Relaxed structures: Fd-3m Ge(100) on P63/mmc MoSe2(0001)

3 cells of Ge(100) on 5 of MoSe2(0001), with [001] along [1-100]; the film is strained by +1.3% and −2.5% in the plane and +0.7% along its normal. The learned potential PET-MAD placed the film on the substrate, for up to three pairs of terminations. DFT then relaxed up to 6 Å on each side of the interface, with the rest of the substrate held and the rest of the film rigid, and the same atoms of each slab alone.

The interface (Ge48H6Mo20Se40), relaxed in r2SCAN+rVV10:
114
Lattice="0 5.733 0 -8.2749 -2.8665 0 0 0 61.44" pbc="T T F"
Se -6.615 -1.911 6.881
Se -8.27 0.955 6.881
Se -4.96 0.955 6.881
Se -1.65 0.955 6.881
Se -3.305 3.822 6.881
Mo -8.272 -0.956 8.536
Mo -4.962 -0.956 8.536
Mo -6.617 1.91 8.536
Mo -3.307 1.91 8.536
Mo -1.652 4.777 8.536
Se -6.617 -1.912 10.185
Se -8.273 0.954 10.185
Se -4.963 0.954 10.185
Se -1.653 0.954 10.185
Se -3.308 3.821 10.185
Se -4.965 -0.956 13.47
Se -6.62 1.911 13.47
Se -3.31 1.911 13.47
Se 0 1.911 13.47
Se -1.655 4.777 13.47
Mo -6.62 -1.911 15.129
Mo -4.965 0.956 15.129
Mo -1.655 0.956 15.129
Mo -3.31 3.822 15.129
Mo 0 3.822 15.129
Se -4.965 -0.956 16.788
Se -6.62 1.911 16.788
Se -3.31 1.911 16.788
Se 0 1.911 16.788
Se -1.655 4.777 16.788
Se -6.62 -1.911 20.033
Se -4.965 0.956 20.033
Se -1.655 0.956 20.033
Se -3.31 3.822 20.033
Se 0 3.822 20.033
Mo -4.965 -0.956 21.692
Mo -6.62 1.911 21.692
Mo -3.31 1.911 21.692
Mo 0 1.911 21.692
Mo -1.655 4.777 21.692
Se -6.62 -1.911 23.351
Se -4.965 0.956 23.351
Se -1.655 0.956 23.351
Se -3.31 3.822 23.351
Se 0 3.822 23.351
Se -4.989 -0.941 26.564
Se -6.65 1.922 26.563
Se -3.325 1.93 26.569
Se -0.028 1.915 26.568
Se -1.681 4.805 26.586
Mo -6.644 -1.9 28.228
Mo -4.986 0.98 28.22
Mo -1.678 0.988 28.244
Mo -3.346 3.837 28.231
Mo -0.023 3.818 28.212
Se -8.266 -0.933 29.913
Se -4.993 -0.94 29.877
Se -6.644 1.918 29.867
Se -3.353 1.942 29.892
Se -1.693 4.802 29.895
Ge -2.724 -0.131 32.329
Ge -5.337 2.707 32.285
Ge -7.167 -1.193 32.627
Ge -0.864 0.728 33.711
Ge -6.311 0.875 33.671
Ge -3.547 3.712 33.68
Ge -4.936 -0.589 35.13
Ge -2.204 2.241 35.114
Ge -7.772 2.169 35.154
Ge -6.365 -2.056 36.524
Ge -3.592 0.846 36.57
Ge -0.874 3.658 36.588
Ge -7.745 -0.615 37.979
Ge -2.229 -0.615 37.979
Ge -4.987 2.252 37.979
Ge -6.366 0.819 39.404
Ge -0.85 0.819 39.404
Ge -3.608 3.685 39.404
Ge -4.987 -0.614 40.828
Ge -7.745 2.252 40.828
Ge -2.229 2.252 40.828
Ge -6.366 -2.048 42.252
Ge -3.608 0.819 42.252
Ge -0.85 3.685 42.252
Ge -7.745 -0.615 43.676
Ge -2.229 -0.615 43.676
Ge -4.987 2.252 43.676
Ge -6.366 0.819 45.1
Ge -0.85 0.819 45.1
Ge -3.608 3.685 45.1
Ge -4.987 -0.614 46.524
Ge -7.745 2.252 46.524
Ge -2.229 2.252 46.524
Ge -6.366 -2.048 47.948
Ge -3.608 0.819 47.948
Ge -0.85 3.685 47.948
Ge -7.745 -0.614 49.371
Ge -2.228 -0.613 49.371
Ge -4.986 2.253 49.371
Ge -6.364 0.82 50.799
Ge -0.847 0.82 50.799
Ge -3.605 3.687 50.799
Ge -4.981 -0.609 52.217
Ge -7.739 2.258 52.217
Ge -2.223 2.258 52.217
Ge -6.364 -2.038 53.603
Ge -3.605 0.828 53.603
Ge -0.847 3.695 53.603
H -7.27 -1.258 54.537
H -4.511 1.609 54.537
H -1.753 4.475 54.537
H -8.23 0.049 54.553
H -2.713 0.049 54.553
H -5.471 2.915 54.553

The strained slab of Fd-3m Ge(100) alone (Ge48H6), relaxed in r2SCAN+rVV10:
54
Lattice="0 5.733 0 -8.2749 -2.8665 0 0 0 35.84" pbc="T T F"
Ge -5.357 2.703 6.696
Ge -2.883 0.013 7.09
Ge -7.032 -1.243 7.464
Ge -3.614 3.704 8.236
Ge -0.875 0.732 8.345
Ge -6.313 0.966 8.263
Ge -4.98 -0.579 9.741
Ge -2.266 2.265 9.714
Ge -7.806 2.156 9.797
Ge -6.406 -2.059 11.156
Ge -3.628 0.852 11.191
Ge -0.92 3.653 11.215
Ge -7.782 -0.61 12.607
Ge -2.266 -0.61 12.607
Ge -5.024 2.256 12.607
Ge -6.403 0.823 14.031
Ge -0.887 0.823 14.031
Ge -3.645 3.689 14.031
Ge -5.024 -0.61 15.455
Ge -7.782 2.256 15.455
Ge -2.266 2.256 15.455
Ge -6.403 -2.043 16.88
Ge -3.645 0.823 16.88
Ge -0.887 3.689 16.88
Ge -7.782 -0.61 18.304
Ge -2.266 -0.61 18.304
Ge -5.024 2.256 18.304
Ge -6.403 0.823 19.728
Ge -0.887 0.823 19.728
Ge -3.645 3.689 19.728
Ge -5.024 -0.61 21.152
Ge -7.782 2.256 21.152
Ge -2.266 2.256 21.152
Ge -6.403 -2.043 22.576
Ge -3.645 0.823 22.576
Ge -0.887 3.689 22.576
Ge -7.782 -0.609 23.999
Ge -2.265 -0.609 23.999
Ge -5.023 2.257 23.999
Ge -6.401 0.824 25.427
Ge -0.884 0.824 25.427
Ge -3.642 3.691 25.427
Ge -5.018 -0.605 26.844
Ge -7.776 2.262 26.844
Ge -2.26 2.262 26.844
Ge -6.401 -2.034 28.231
Ge -3.642 0.832 28.231
Ge -0.884 3.699 28.231
H -7.307 -1.254 29.165
H -8.267 0.053 29.18
H -2.75 0.053 29.18
H -4.549 1.613 29.165
H -5.508 2.92 29.18
H -1.79 4.479 29.165
